Relaxed structures from a DFT study of CH3C(CH2)CH2 adsorbed on Si-terminated tetragonal WSi2(112)

They can include metastable forms and reference structures, such as a clean host or a free molecule. Learned potentials proposed many of the starting structures, and made any amorphous part.

A slab (C4H7Si60W24), relaxed in rev-vdW-DF2 with the first 48 atoms held:
95
Lattice="12.8777 0 0 -3.2607 9.6582 0 0 0 25" pbc="T T F"
Si 3.079 3.092 6
Si 9.518 3.092 6
Si -0.154 6.311 6
Si 6.285 6.311 6
Si 3.051 9.531 6
Si 9.49 9.531 6
Si 5.51 2.3 6.67
Si 11.949 2.3 6.67
Si 2.276 5.519 6.67
Si 8.715 5.519 6.67
Si -0.957 8.739 6.67
Si 5.482 8.739 6.67
W 1.479 1.485 7.322
W 7.918 1.485 7.322
W 4.685 4.705 7.322
W 11.124 4.705 7.322
W 1.451 7.924 7.322
W 7.89 7.924 7.322
Si 3.887 0.671 7.973
Si 10.326 0.671 7.973
Si 0.654 3.89 7.973
Si 7.093 3.89 7.973
Si 3.86 7.109 7.973
Si 10.299 7.109 7.973
Si 3.085 3.098 8.643
Si 9.524 3.098 8.643
Si -0.148 6.317 8.643
Si 6.29 6.317 8.643
Si 3.057 9.537 8.643
Si 9.496 9.537 8.643
W 5.493 2.283 9.294
W 11.932 2.283 9.294
W 2.26 5.503 9.294
W 8.699 5.503 9.294
W -0.973 8.722 9.294
W 5.465 8.722 9.294
Si 1.462 1.468 9.946
Si 7.901 1.468 9.946
Si 4.668 4.688 9.946
Si 11.107 4.688 9.946
Si 1.435 7.907 9.946
Si 7.874 7.907 9.946
Si 3.893 0.676 10.616
Si 10.332 0.676 10.616
Si 0.66 3.896 10.616
Si 7.099 3.896 10.616
Si 3.866 7.115 10.616
Si 10.304 7.115 10.616
W 3.087 3.101 11.296
W 9.517 3.085 11.264
W -0.154 6.315 11.286
W 6.285 6.311 11.267
W 3.049 9.534 11.281
W 9.486 9.527 11.27
Si 5.498 2.301 11.882
Si 11.943 2.286 11.874
Si 2.277 5.511 11.882
Si 8.715 5.517 11.877
Si -0.972 8.737 11.872
Si 5.485 8.733 11.873
Si 4.663 4.686 12.739
Si 1.437 7.912 12.747
Si 1.438 1.452 12.751
Si 7.899 1.466 12.752
Si 11.099 4.686 12.775
Si 7.872 7.906 12.766
W 3.916 0.706 13.171
W 10.349 0.702 13.186
W 0.696 3.915 13.166
W 7.117 3.909 13.163
W 3.877 7.14 13.168
W 10.336 7.134 13.19
Si 9.483 3.087 13.874
Si -0.136 6.292 13.904
Si 6.248 6.292 13.87
Si 3.026 9.536 13.904
Si 9.479 9.528 13.891
Si 2.937 2.947 14.005
Si 11.936 2.426 14.366
Si 8.678 5.617 14.372
Si -0.872 8.762 14.356
Si 5.475 8.798 14.358
Si 5.575 2.326 14.486
Si 2.307 5.582 14.484
C 3.377 3.388 15.922
C 4.853 2.992 16.166
C 2.996 4.869 16.159
H 5.474 3.856 16.445
H 3.872 5.486 16.407
H 2.626 1.404 16.482
H 1.379 2.683 16.487
C 2.437 2.466 16.706
H 4.936 2.241 16.968
H 2.268 4.97 16.981
H 2.605 2.624 17.787

A slab (C4H7Si60W24), relaxed in rev-vdW-DF2 with the first 48 atoms held:
95
Lattice="12.8777 0 0 -3.2607 9.6582 0 0 0 25" pbc="T T F"
Si 3.079 3.092 6
Si 9.518 3.092 6
Si -0.154 6.311 6
Si 6.285 6.311 6
Si 3.051 9.531 6
Si 9.49 9.531 6
Si 5.51 2.3 6.67
Si 11.949 2.3 6.67
Si 2.276 5.519 6.67
Si 8.715 5.519 6.67
Si -0.957 8.739 6.67
Si 5.482 8.739 6.67
W 1.479 1.485 7.322
W 7.918 1.485 7.322
W 4.685 4.705 7.322
W 11.124 4.705 7.322
W 1.451 7.924 7.322
W 7.89 7.924 7.322
Si 3.887 0.671 7.973
Si 10.326 0.671 7.973
Si 0.654 3.89 7.973
Si 7.093 3.89 7.973
Si 3.86 7.109 7.973
Si 10.299 7.109 7.973
Si 3.085 3.098 8.643
Si 9.524 3.098 8.643
Si -0.148 6.317 8.643
Si 6.29 6.317 8.643
Si 3.057 9.537 8.643
Si 9.496 9.537 8.643
W 5.493 2.283 9.294
W 11.932 2.283 9.294
W 2.26 5.503 9.294
W 8.699 5.503 9.294
W -0.973 8.722 9.294
W 5.465 8.722 9.294
Si 1.462 1.468 9.946
Si 7.901 1.468 9.946
Si 4.668 4.688 9.946
Si 11.107 4.688 9.946
Si 1.435 7.907 9.946
Si 7.874 7.907 9.946
Si 3.893 0.676 10.616
Si 10.332 0.676 10.616
Si 0.66 3.896 10.616
Si 7.099 3.896 10.616
Si 3.866 7.115 10.616
Si 10.304 7.115 10.616
W 9.487 9.527 11.242
W 3.08 3.094 11.26
W 9.519 3.091 11.28
W -0.16 6.311 11.272
W 6.286 6.312 11.272
W 3.052 9.528 11.264
Si 5.509 2.3 11.88
Si 11.937 2.308 11.871
Si 2.275 5.522 11.879
Si 8.712 5.516 11.876
Si -0.941 8.721 11.867
Si 5.467 8.748 11.874
Si 1.454 1.457 12.738
Si 7.86 7.875 12.73
Si 7.894 1.462 12.784
Si 4.66 4.684 12.772
Si 11.124 4.667 12.785
Si 1.413 7.904 12.823
W 3.897 0.704 13.162
W 10.369 0.709 13.194
W 0.69 3.901 13.168
W 7.123 3.921 13.181
W 3.886 7.143 13.181
W 10.334 7.153 13.192
Si 9.425 9.457 13.786
Si 9.535 3.041 13.907
Si 3.079 3.089 13.874
Si -0.178 6.309 13.902
Si 6.285 6.262 13.896
Si 3.04 9.514 13.875
Si 5.559 2.313 14.38
Si 8.938 5.422 14.361
Si 2.296 5.561 14.375
Si 5.683 8.652 14.36
Si -0.59 2.13 14.506
Si -1.091 9.023 14.495
C -0.052 1.726 16.425
C -1.495 9.571 16.413
C 0.376 0.336 16.515
H 9.229 7.963 16.496
H 7.962 9.232 16.517
H 2.499 0.706 16.607
H 0.74 2.46 16.623
C 8.969 8.965 16.873
H 11.929 1.939 17.026
H -1.277 8.675 17.013
H 8.918 8.897 17.979

A slab (C4H7Si60W24), relaxed in rev-vdW-DF2 with the first 48 atoms held:
95
Lattice="12.8777 0 0 -3.2607 9.6582 0 0 0 25" pbc="T T F"
Si 3.079 3.092 6
Si 9.518 3.092 6
Si -0.154 6.311 6
Si 6.285 6.311 6
Si 3.051 9.531 6
Si 9.49 9.531 6
Si 5.51 2.3 6.67
Si 11.949 2.3 6.67
Si 2.276 5.519 6.67
Si 8.715 5.519 6.67
Si -0.957 8.739 6.67
Si 5.482 8.739 6.67
W 1.479 1.485 7.322
W 7.918 1.485 7.322
W 4.685 4.705 7.322
W 11.124 4.705 7.322
W 1.451 7.924 7.322
W 7.89 7.924 7.322
Si 3.887 0.671 7.973
Si 10.326 0.671 7.973
Si 0.654 3.89 7.973
Si 7.093 3.89 7.973
Si 3.86 7.109 7.973
Si 10.299 7.109 7.973
Si 3.085 3.098 8.643
Si 9.524 3.098 8.643
Si -0.148 6.317 8.643
Si 6.29 6.317 8.643
Si 3.057 9.537 8.643
Si 9.496 9.537 8.643
W 5.493 2.283 9.294
W 11.932 2.283 9.294
W 2.26 5.503 9.294
W 8.699 5.503 9.294
W -0.973 8.722 9.294
W 5.465 8.722 9.294
Si 1.462 1.468 9.946
Si 7.901 1.468 9.946
Si 4.668 4.688 9.946
Si 11.107 4.688 9.946
Si 1.435 7.907 9.946
Si 7.874 7.907 9.946
Si 3.893 0.676 10.616
Si 10.332 0.676 10.616
Si 0.66 3.896 10.616
Si 7.099 3.896 10.616
Si 3.866 7.115 10.616
Si 10.304 7.115 10.616
W 3.08 3.089 11.271
W 9.512 3.096 11.265
W -0.158 6.31 11.272
W 6.284 6.309 11.271
W 3.05 9.53 11.273
W 9.496 9.525 11.262
Si 5.506 2.298 11.88
Si 11.951 2.299 11.874
Si 2.266 5.52 11.876
Si 8.706 5.521 11.878
Si -0.965 8.739 11.88
Si 5.482 8.737 11.877
Si 1.462 1.453 12.768
Si 7.912 1.45 12.769
Si 4.675 4.673 12.753
Si 11.105 4.674 12.756
Si 1.436 7.892 12.764
Si 7.863 7.899 12.792
W 3.921 0.702 13.18
W 10.354 0.697 13.159
W 0.683 3.921 13.183
W 7.123 3.924 13.185
W 3.886 7.141 13.167
W 10.322 7.139 13.18
Si 3.086 3.041 13.886
Si 9.523 3.04 13.881
Si -0.15 6.264 13.889
Si 6.262 6.275 13.893
Si 3.075 9.476 13.884
Si 9.49 9.492 13.878
Si 5.725 2.197 14.381
Si 12.08 2.239 14.365
Si 2.515 5.416 14.363
Si 8.894 5.441 14.376
Si -0.754 8.646 14.381
Si 5.694 8.643 14.496
C 5.772 8.614 16.43
H 3.064 7.977 16.54
H 6.855 8.628 16.64
H 5.346 9.571 16.776
H 6.8 6.152 16.953
C 5.094 7.428 17.03
C 5.737 6.256 17.185
C 3.65 7.604 17.398
H 5.228 5.374 17.578
H 3.197 6.663 17.739
H 3.55 8.354 18.201

A slab (C4H7Si60W24), relaxed in rev-vdW-DF2 with the first 48 atoms held:
95
Lattice="12.8777 0 0 -3.2607 9.6582 0 0 0 25" pbc="T T F"
Si 3.079 3.092 6
Si 9.518 3.092 6
Si -0.154 6.311 6
Si 6.285 6.311 6
Si 3.051 9.531 6
Si 9.49 9.531 6
Si 5.51 2.3 6.67
Si 11.949 2.3 6.67
Si 2.276 5.519 6.67
Si 8.715 5.519 6.67
Si -0.957 8.739 6.67
Si 5.482 8.739 6.67
W 1.479 1.485 7.322
W 7.918 1.485 7.322
W 4.685 4.705 7.322
W 11.124 4.705 7.322
W 1.451 7.924 7.322
W 7.89 7.924 7.322
Si 3.887 0.671 7.973
Si 10.326 0.671 7.973
Si 0.654 3.89 7.973
Si 7.093 3.89 7.973
Si 3.86 7.109 7.973
Si 10.299 7.109 7.973
Si 3.085 3.098 8.643
Si 9.524 3.098 8.643
Si -0.148 6.317 8.643
Si 6.29 6.317 8.643
Si 3.057 9.537 8.643
Si 9.496 9.537 8.643
W 5.493 2.283 9.294
W 11.932 2.283 9.294
W 2.26 5.503 9.294
W 8.699 5.503 9.294
W -0.973 8.722 9.294
W 5.465 8.722 9.294
Si 1.462 1.468 9.946
Si 7.901 1.468 9.946
Si 4.668 4.688 9.946
Si 11.107 4.688 9.946
Si 1.435 7.907 9.946
Si 7.874 7.907 9.946
Si 3.893 0.676 10.616
Si 10.332 0.676 10.616
Si 0.66 3.896 10.616
Si 7.099 3.896 10.616
Si 3.866 7.115 10.616
Si 10.304 7.115 10.616
W 3.084 3.087 11.261
W 9.517 3.091 11.272
W -0.159 6.315 11.265
W 6.285 6.309 11.27
W 3.049 9.529 11.269
W 9.488 9.527 11.27
Si 5.502 2.3 11.879
Si 11.951 2.295 11.878
Si 2.277 5.518 11.876
Si 8.711 5.518 11.878
Si -0.966 8.74 11.873
Si 5.473 8.738 11.877
Si 1.447 1.458 12.808
Si 7.902 1.454 12.762
Si 4.668 4.676 12.768
Si 11.115 4.673 12.766
Si 1.431 7.893 12.76
Si 7.88 7.896 12.757
W 3.913 0.7 13.174
W 10.352 0.7 13.169
W 0.68 3.915 13.165
W 7.127 3.921 13.18
W 3.888 7.141 13.184
W 10.328 7.143 13.184
Si 9.537 3.043 13.88
Si 3.081 3.057 13.873
Si -0.151 6.266 13.882
Si 6.292 6.27 13.883
Si 3.056 9.49 13.884
Si 9.473 9.506 13.908
Si 5.694 2.219 14.382
Si 8.905 5.439 14.38
Si 2.393 5.471 14.369
Si -0.807 8.685 14.365
Si 5.693 8.657 14.371
Si 12.095 2.254 14.498
H 1.855 1.741 16.291
C 11.975 2.116 16.438
H 10.909 1.961 16.66
C -0.063 0.982 16.924
H -0.58 3.083 16.854
H 8 9.18 16.869
C 9.056 9.393 17.049
C 1.383 1.294 17.184
H 9.688 8.559 17.36
H 1.954 0.397 17.461
H 1.477 2.036 17.994

A slab (C4H7Si60W24), relaxed in rev-vdW-DF2 with the first 48 atoms held:
95
Lattice="12.8777 0 0 -3.2607 9.6582 0 0 0 25" pbc="T T F"
Si 3.079 3.092 6
Si 9.518 3.092 6
Si -0.154 6.311 6
Si 6.285 6.311 6
Si 3.051 9.531 6
Si 9.49 9.531 6
Si 5.51 2.3 6.67
Si 11.949 2.3 6.67
Si 2.276 5.519 6.67
Si 8.715 5.519 6.67
Si -0.957 8.739 6.67
Si 5.482 8.739 6.67
W 1.479 1.485 7.322
W 7.918 1.485 7.322
W 4.685 4.705 7.322
W 11.124 4.705 7.322
W 1.451 7.924 7.322
W 7.89 7.924 7.322
Si 3.887 0.671 7.973
Si 10.326 0.671 7.973
Si 0.654 3.89 7.973
Si 7.093 3.89 7.973
Si 3.86 7.109 7.973
Si 10.299 7.109 7.973
Si 3.085 3.098 8.643
Si 9.524 3.098 8.643
Si -0.148 6.317 8.643
Si 6.29 6.317 8.643
Si 3.057 9.537 8.643
Si 9.496 9.537 8.643
W 5.493 2.283 9.294
W 11.932 2.283 9.294
W 2.26 5.503 9.294
W 8.699 5.503 9.294
W -0.973 8.722 9.294
W 5.465 8.722 9.294
Si 1.462 1.468 9.946
Si 7.901 1.468 9.946
Si 4.668 4.688 9.946
Si 11.107 4.688 9.946
Si 1.435 7.907 9.946
Si 7.874 7.907 9.946
Si 3.893 0.676 10.616
Si 10.332 0.676 10.616
Si 0.66 3.896 10.616
Si 7.099 3.896 10.616
Si 3.866 7.115 10.616
Si 10.304 7.115 10.616
W 3.076 3.09 11.242
W 9.518 3.09 11.264
W -0.151 6.31 11.281
W 6.282 6.31 11.257
W 3.045 9.531 11.274
W 9.491 9.529 11.27
Si 5.529 2.279 11.87
Si 11.932 2.312 11.876
Si 2.263 5.53 11.874
Si 8.718 5.517 11.881
Si -0.958 8.733 11.876
Si 5.477 8.747 11.88
Si 1.441 1.427 12.724
Si 4.668 4.684 12.715
Si 7.881 1.466 12.833
Si 11.098 4.678 12.788
Si 1.455 7.888 12.788
Si 7.869 7.904 12.765
W 3.916 0.712 13.187
W 10.356 0.704 13.178
W 0.693 3.922 13.189
W 7.103 3.927 13.177
W 3.898 7.12 13.181
W 10.33 7.14 13.179
Si 3.008 3.014 13.764
Si 9.511 3.072 13.877
Si -0.135 6.256 13.91
Si 6.289 6.31 13.855
Si 3.027 9.528 13.904
Si 9.492 9.475 13.896
Si -0.7 2.192 14.367
Si 8.775 5.534 14.381
Si -0.73 8.638 14.366
Si 5.536 8.761 14.375
Si 5.344 2.631 14.491
Si 2.665 5.321 14.502
C 4.79 2.959 16.475
C 3 4.773 16.482
H 4.015 2.192 16.604
H 2.224 4.008 16.62
C 4.355 4.318 16.667
H 6.385 5.055 16.668
H 5.122 6.338 16.689
H 5.712 2.716 17.021
C 5.387 5.33 17.041
H 2.772 5.696 17.034
H 5.456 5.379 18.144
